Relaxed surfaces of ZrNi5B2 (Immm)

Miller indices refer to the conventional cell with roughly a = 3.4 Å, b = 6.2 Å, c = 8.2 Å. A slab's termination, or an adsorbate's site, needn't be the most stable one. Unless it was free, the lattice is the bulk crystal's, which may come from another functional.

A (121) slab (8 B, 20 Ni and 4 Zr atoms), relaxed in RPBE:
32
Lattice="5.4199 0 0 -0.3101 7.2803 0 0 0 22.8444" pbc="T T F"
Ni 3.665 5.062 7.636
B 3.023 7.203 7.755
Ni 1.76 1.227 7.981
Ni 1.486 6.037 8.077
Ni 1.712 3.657 8.167
Zr 4.352 2.378 8.266
Ni 4.752 6.994 8.61
B -0.046 4.798 8.665
B 2.212 2.399 9.687
Ni 2.901 0.173 9.775
Ni 0.417 3.584 10.25
Ni 0.697 1.165 10.277
Zr 3.244 4.79 10.301
Ni 0.614 5.989 10.388
Ni 3.882 2.086 10.881
B 4.288 7.211 10.862
Ni 1.797 2.621 11.963
B 1.081 4.775 11.983
Ni 4.754 5.997 12.457
Zr 2.125 7.196 12.543
Ni 5.262 1.122 12.595
Ni 4.982 3.541 12.567
Ni 2.777 4.533 13.069
B 3.467 2.308 13.158
Ni 0.616 4.992 14.234
B -0.006 7.189 14.179
Zr 1.327 2.328 14.579
Ni 3.967 1.05 14.677
Ni 3.882 5.949 14.767
Ni 3.918 3.479 14.863
B 2.346 4.784 15.089
Ni 1.703 6.925 15.209

A (121) slab with CO added as an adsorbate (8 B, 1 C, 20 Ni, 1 O and 4 Zr atoms), relaxed in RPBE with the first 16 atoms held:
34
Lattice="5.4199 0 0 -0.3101 7.2803 0 0 0 22.8444" pbc="T T F"
Ni 3.665 5.062 6.386
B 3.023 7.203 6.505
Ni 1.76 1.227 6.731
Ni 1.486 6.037 6.827
Ni 1.712 3.657 6.917
Zr 4.352 2.378 7.016
B -0.046 4.798 7.415
Ni 4.752 6.994 7.36
B 2.212 2.399 8.437
Ni 2.901 0.173 8.525
Ni 0.697 1.165 9.027
Ni 0.417 3.584 9
Zr 3.244 4.79 9.051
Ni 0.614 5.989 9.138
Ni 3.882 2.086 9.631
B 4.288 7.211 9.612
Ni 1.791 2.608 10.714
B 1.106 4.776 10.732
Ni 4.759 5.991 11.189
Ni 4.991 3.539 11.309
Zr 2.136 7.198 11.303
Ni 5.226 1.12 11.363
Ni 2.804 4.499 11.83
B 3.481 2.314 11.892
B 0.03 7.205 12.927
Ni 0.627 5.014 12.954
Zr 1.323 2.359 13.324
Ni 3.903 5.992 13.485
Ni 4.053 1.108 13.552
Ni 3.979 3.524 13.685
B 2.356 4.839 13.802
Ni 1.73 6.931 13.954
C 4.267 2.29 15.065
O 4.404 2.183 16.235
